Relaxed structures from a DFT study of these cases:
- off-center Si on Y's site in YSi (Cmcm)
- interstitial Si in YSi (Cmcm)
- interstitial Y in YSi (Cmcm)
- Y on Si's site in YSi (Cmcm)
- Y vacancy in YSi (Cmcm)
- Si vacancy in YSi (Cmcm)

They can include metastable forms and reference structures, such as a clean host or a free molecule. Learned potentials proposed many of the starting structures, and made any amorphous part.

A periodic cell (Si95Y97), relaxed in r2SCAN:
192
Lattice="17.1315 0 0 -8.5658 10.5646 -11.5273 -8.5658 10.5646 11.5273" pbc="T T T"
Si 6.424 11.331 -10.567
Si -2.141 11.356 -10.565
Si -6.388 11.351 -10.527
Si 2.106 11.351 -10.527
Si -6.415 9.755 -8.622
Si -2.141 9.765 -8.637
Si 2.132 9.755 -8.622
Si 6.424 9.754 -8.588
Y -8.568 12.041 -8.641
Y -4.27 12.047 -8.633
Y -0.013 12.047 -8.633
Y 4.286 12.041 -8.641
Y -4.281 9.086 -6.717
Y -0.002 9.086 -6.717
Y 4.281 9.08 -6.71
Y 8.568 9.08 -6.71
Si -6.422 11.363 -6.717
Si -2.141 11.363 -6.716
Si 2.139 11.363 -6.717
Si 6.424 11.357 -6.708
Y -10.707 14.36 -6.721
Y -6.426 14.362 -6.727
Y -2.141 14.359 -6.728
Y 2.144 14.362 -6.727
Si 0.017 4.532 -4.819
Si 4.28 4.483 -4.797
Si 8.568 4.483 -4.797
Si 12.832 4.532 -4.819
Y -2.141 6.798 -4.817
Y 2.155 6.782 -4.805
Y 6.424 6.763 -4.799
Y 10.694 6.782 -4.805
Si -6.423 9.779 -4.797
Si -2.141 9.778 -4.796
Si 2.14 9.779 -4.797
Si 6.424 9.774 -4.787
Y -8.565 12.052 -4.803
Y -4.283 12.056 -4.801
Y 0 12.056 -4.801
Y 4.282 12.052 -4.803
Si -4.283 15.05 -4.806
Si 0.001 15.05 -4.806
Si -8.566 15.05 -4.804
Si 4.284 15.05 -4.804
Y 2.129 3.795 -2.882
Y 6.424 3.797 -2.882
Y 10.72 3.795 -2.882
Y -2.141 4.052 -2.882
Si -4.311 6.119 -2.882
Si 0.028 6.119 -2.882
Si 4.284 6.08 -2.882
Si 8.565 6.08 -2.882
Y -4.286 9.096 -2.882
Y 0.003 9.096 -2.882
Y 4.282 9.083 -2.882
Y 8.566 9.083 -2.882
Si -6.425 11.369 -2.882
Si -2.141 11.371 -2.882
Si 2.142 11.369 -2.882
Si 6.424 11.354 -2.882
Y -10.707 14.363 -2.882
Y -6.425 14.367 -2.882
Y -2.141 14.361 -2.882
Y 2.142 14.367 -2.882
Si -12.851 16.644 -2.882
Si -8.564 16.644 -2.882
Si -4.278 16.645 -2.882
Si -0.005 16.645 -2.882
Y 4.28 1.478 -0.962
Y 8.568 1.478 -0.962
Si 4.28 4.483 -0.967
Si 8.568 4.483 -0.967
Y 2.155 6.782 -0.958
Y 6.424 6.763 -0.965
Y 10.694 6.782 -0.958
Si -6.423 9.779 -0.967
Si -2.141 9.778 -0.967
Si 2.14 9.779 -0.967
Si 6.424 9.774 -0.977
Y -8.565 12.052 -0.961
Y -4.283 12.056 -0.963
Y 0 12.056 -0.963
Y 4.282 12.052 -0.961
Si -4.283 15.05 -0.958
Si 0.001 15.05 -0.958
Si -8.566 15.05 -0.96
Si 4.284 15.05 -0.96
Y -10.707 17.33 -0.961
Y -6.422 17.332 -0.957
Y 2.139 17.332 -0.957
Si 0.017 4.532 -0.945
Si 12.832 4.532 -0.945
Y -2.141 6.798 -0.946
Y -2.141 17.314 -0.946
Si -2.141 20.266 -0.867
Y 0.113 1.51 -0.828
Y 12.736 1.51 -0.828
Y -2.141 3.773 0.895
Y 4.281 9.08 0.946
Y 8.568 9.08 0.946
Si 6.424 11.357 0.945
Y 2.148 3.799 0.959
Y 6.424 3.793 0.954
Y 10.701 3.799 0.959
Si -4.292 6.091 0.964
Si 0.009 6.091 0.964
Si 4.283 6.072 0.956
Si 8.565 6.072 0.956
Y -4.281 9.086 0.953
Y -0.002 9.086 0.953
Si -6.422 11.363 0.954
Si -2.141 11.363 0.952
Si 2.139 11.363 0.954
Y -10.707 14.36 0.957
Y -6.426 14.362 0.963
Y -2.141 14.359 0.964
Y 2.144 14.362 0.963
Si -12.846 16.638 0.965
Si -8.568 16.638 0.965
Si -4.282 16.636 0.972
Si 0 16.636 0.972
Y -12.838 19.638 0.97
Y -8.576 19.638 0.97
Y -4.288 19.626 1.01
Y 0.005 19.626 1.01
Si 6.424 9.754 2.824
Si -0.005 4.479 2.871
Si 4.285 4.48 2.879
Si 8.564 4.48 2.879
Si 12.854 4.479 2.871
Y -2.141 6.755 2.868
Y 2.14 6.761 2.88
Y 6.424 6.756 2.855
Y 10.709 6.761 2.88
Si -6.415 9.755 2.859
Si -2.141 9.765 2.874
Si 2.132 9.755 2.859
Y -8.568 12.041 2.877
Y -4.27 12.047 2.869
Y -0.013 12.047 2.869
Y 4.286 12.041 2.877
Si -8.571 15.043 2.892
Si -4.281 15.045 2.884
Si -0.002 15.045 2.884
Si 4.288 15.043 2.892
Y -10.707 17.319 2.895
Y -6.426 17.326 2.883
Y -2.141 17.32 2.908
Y 2.143 17.326 2.883
Si -4.28 6.073 4.799
Si -0.003 6.073 4.799
Si 4.283 6.071 4.792
Si 8.565 6.071 4.792
Y -4.273 9.073 4.793
Y -0.01 9.073 4.793
Y 4.277 9.061 4.754
Y 8.571 9.061 4.754
Si 6.424 11.331 4.804
Si -6.388 11.351 4.764
Si -2.141 11.356 4.801
Si 2.106 11.351 4.764
Y -6.418 14.364 4.805
Y -2.141 14.358 4.81
Y 2.135 14.364 4.805
Si -4.283 16.636 4.808
Si 0 16.636 4.808
Si -12.857 16.656 4.8
Si -8.557 16.656 4.8
Y -10.707 14.337 4.869
Si 6.424 9.702 6.63
Y -8.453 12.074 6.592
Y 4.17 12.074 6.592
Y 6.424 6.749 6.71
Y -2.141 6.765 6.725
Y 2.144 6.767 6.72
Y 10.705 6.767 6.72
Si -6.413 9.761 6.706
Si -2.141 9.764 6.722
Si 2.13 9.761 6.706
Y -4.286 12.042 6.725
Y 0.003 12.042 6.725
Y -4.281 9.073 8.645
Y -0.002 9.073 8.645
Y 4.262 9.076 8.645
Y 8.587 9.076 8.645
Si -6.439 11.352 8.645
Si -2.141 11.36 8.645
Si 2.156 11.352 8.645
Y 6.424 11.612 8.645
Si -6.413 9.761 10.585
Si -2.141 9.764 10.569
Si 2.13 9.761 10.585

A periodic cell (Si97Y95), relaxed in r2SCAN:
192
Lattice="17.1315 0 0 -8.5658 10.5646 -11.5273 -8.5658 10.5646 11.5273" pbc="T T T"
Si -6.441 11.371 -10.581
Si -2.144 11.366 -10.567
Si 2.152 11.366 -10.577
Si 6.425 11.385 -10.599
Si -6.429 9.774 -8.652
Si 6.427 9.764 -8.651
Y 4.29 12.054 -8.655
Si -2.144 9.764 -8.645
Si 2.143 9.774 -8.649
Y -4.287 12.045 -8.645
Y 0.002 12.048 -8.647
Y -8.572 12.056 -8.647
Y -4.285 9.07 -6.722
Y 0.004 9.085 -6.729
Y 4.289 9.089 -6.731
Y 8.562 9.085 -6.728
Si -2.142 11.343 -6.721
Si -6.429 11.363 -6.725
Si 2.147 11.369 -6.728
Si 6.425 11.362 -6.727
Y -10.707 14.367 -6.733
Y -6.426 14.363 -6.722
Y -2.139 14.353 -6.72
Y 2.146 14.365 -6.726
Si 0.128 4.53 -4.861
Si 4.301 4.49 -4.811
Si 8.553 4.488 -4.811
Si 12.827 4.51 -4.789
Y 2.188 6.784 -4.831
Y 6.424 6.773 -4.806
Y 10.68 6.775 -4.805
Si -2.14 9.728 -4.805
Si -6.425 9.768 -4.803
Si 2.143 9.774 -4.807
Si 6.423 9.779 -4.804
Y -4.281 12.033 -4.801
Y 0 12.04 -4.803
Y -8.567 12.052 -4.804
Y 4.284 12.055 -4.804
Si -4.283 15.039 -4.801
Si 0.004 15.044 -4.802
Si -8.569 15.052 -4.805
Si 4.284 15.055 -4.805
Y -2.122 6.614 -4.701
Y 2.175 3.82 -2.882
Y 6.425 3.798 -2.882
Y 10.656 3.809 -2.882
Si -1.3 4.002 -2.882
Si -4.357 6.061 -2.882
Si 0.14 6.135 -2.882
Si 4.303 6.086 -2.882
Si 8.544 6.082 -2.882
Y -4.281 9.048 -2.882
Y 0 9.068 -2.882
Y 4.287 9.087 -2.882
Y 8.557 9.087 -2.882
Si -2.141 11.329 -2.882
Si -6.424 11.356 -2.882
Si 2.143 11.359 -2.882
Si 6.423 11.371 -2.882
Y -2.139 14.346 -2.882
Y -10.708 14.367 -2.882
Y -6.427 14.358 -2.882
Y 2.145 14.363 -2.882
Si -12.85 16.649 -2.882
Si -8.568 16.642 -2.882
Si -4.28 16.63 -2.882
Si 0 16.639 -2.882
Y -2.122 6.614 -1.063
Y 4.284 1.489 -0.96
Y 8.56 1.483 -0.96
Y 12.862 1.505 -0.983
Y -0.048 1.552 -1.03
Si 4.301 4.49 -0.953
Si 8.553 4.488 -0.952
Si 12.827 4.51 -0.975
Y 6.424 6.773 -0.958
Y 10.68 6.775 -0.959
Si -2.14 9.728 -0.959
Si -6.425 9.768 -0.961
Si 2.143 9.774 -0.957
Si 6.423 9.779 -0.96
Y -4.281 12.033 -0.962
Y 0 12.04 -0.961
Y -8.567 12.052 -0.96
Y 4.284 12.055 -0.96
Si -4.283 15.039 -0.963
Si 0.004 15.044 -0.961
Si -8.569 15.052 -0.959
Si 4.284 15.055 -0.958
Y -10.71 17.333 -0.959
Y -6.424 17.329 -0.963
Y -2.139 17.314 -0.957
Y 2.14 17.335 -0.963
Si 0.128 4.53 -0.903
Y 2.188 6.784 -0.933
Si -4.291 6.077 0.943
Y -2.135 3.81 0.95
Y 2.163 3.795 0.968
Y 6.425 3.799 0.974
Y 10.704 3.801 0.953
Si 0.007 6.113 0.981
Si 4.298 6.082 0.98
Si 8.562 6.081 0.971
Y -4.285 9.07 0.958
Y 0.004 9.085 0.966
Y 4.289 9.089 0.967
Y 8.562 9.085 0.964
Si -2.142 11.343 0.957
Si -6.429 11.363 0.962
Si 2.147 11.369 0.964
Si 6.425 11.362 0.963
Y -10.707 14.367 0.969
Y -6.426 14.363 0.958
Y -2.139 14.353 0.957
Y 2.146 14.365 0.962
Si -12.849 16.648 0.964
Si -8.567 16.649 0.958
Si -4.281 16.64 0.953
Si 0.004 16.643 0.957
Y -12.856 19.649 0.958
Y -8.565 19.649 0.962
Y -4.283 19.651 0.955
Y -0.002 19.658 0.951
Si 0.003 4.498 2.88
Si 4.289 4.485 2.895
Si 8.568 4.486 2.887
Si 12.849 4.488 2.87
Y -2.146 6.772 2.88
Y 2.151 6.773 2.895
Y 6.428 6.772 2.902
Y 10.706 6.77 2.885
Si -6.429 9.774 2.888
Si -2.144 9.764 2.881
Si 2.143 9.774 2.885
Si 6.427 9.764 2.887
Y -4.287 12.045 2.882
Y 0.002 12.048 2.884
Y -8.572 12.056 2.884
Y 4.29 12.054 2.891
Si -4.277 15.049 2.869
Si -8.563 15.063 2.884
Si 0.002 15.05 2.877
Si 4.283 15.053 2.894
Y -10.712 17.336 2.884
Y -6.415 17.337 2.869
Y -2.138 17.337 2.862
Y 2.141 17.335 2.879
Si -4.283 6.084 4.8
Si -0.001 6.084 4.806
Si 4.285 6.075 4.811
Si 8.57 6.078 4.807
Y -4.29 9.085 4.806
Y 0.001 9.084 4.802
Y 4.283 9.087 4.808
Y 8.564 9.093 4.813
Si -6.441 11.371 4.817
Si -2.144 11.366 4.803
Si 2.152 11.366 4.813
Si 6.425 11.385 4.836
Y -10.701 14.374 4.814
Y -6.403 14.359 4.795
Y -2.141 14.364 4.79
Y 2.138 14.366 4.811
Si -12.857 16.642 4.821
Si -4.268 16.646 4.784
Si -0.004 16.646 4.792
Si -8.559 16.677 4.783
Y 6.426 6.75 6.72
Y -2.144 6.769 6.723
Y 2.141 6.764 6.727
Y 10.705 6.77 6.727
Si 6.419 9.747 6.714
Si -6.437 9.784 6.729
Si -2.144 9.769 6.723
Si 2.142 9.775 6.728
Y -0.006 12.048 6.723
Y -4.282 12.053 6.724
Y 4.297 12.07 6.747
Y -8.614 12.117 6.794
Y -4.291 9.088 8.645
Y -0.001 9.081 8.645
Y 4.271 9.06 8.645
Y 8.56 9.078 8.645
Si 6.394 11.229 8.645
Si -6.436 11.372 8.645
Si -2.145 11.357 8.645
Si 2.145 11.371 8.645
Si 6.419 9.747 10.577
Si -6.437 9.784 10.562
Si -2.144 9.769 10.568
Si 2.142 9.775 10.563
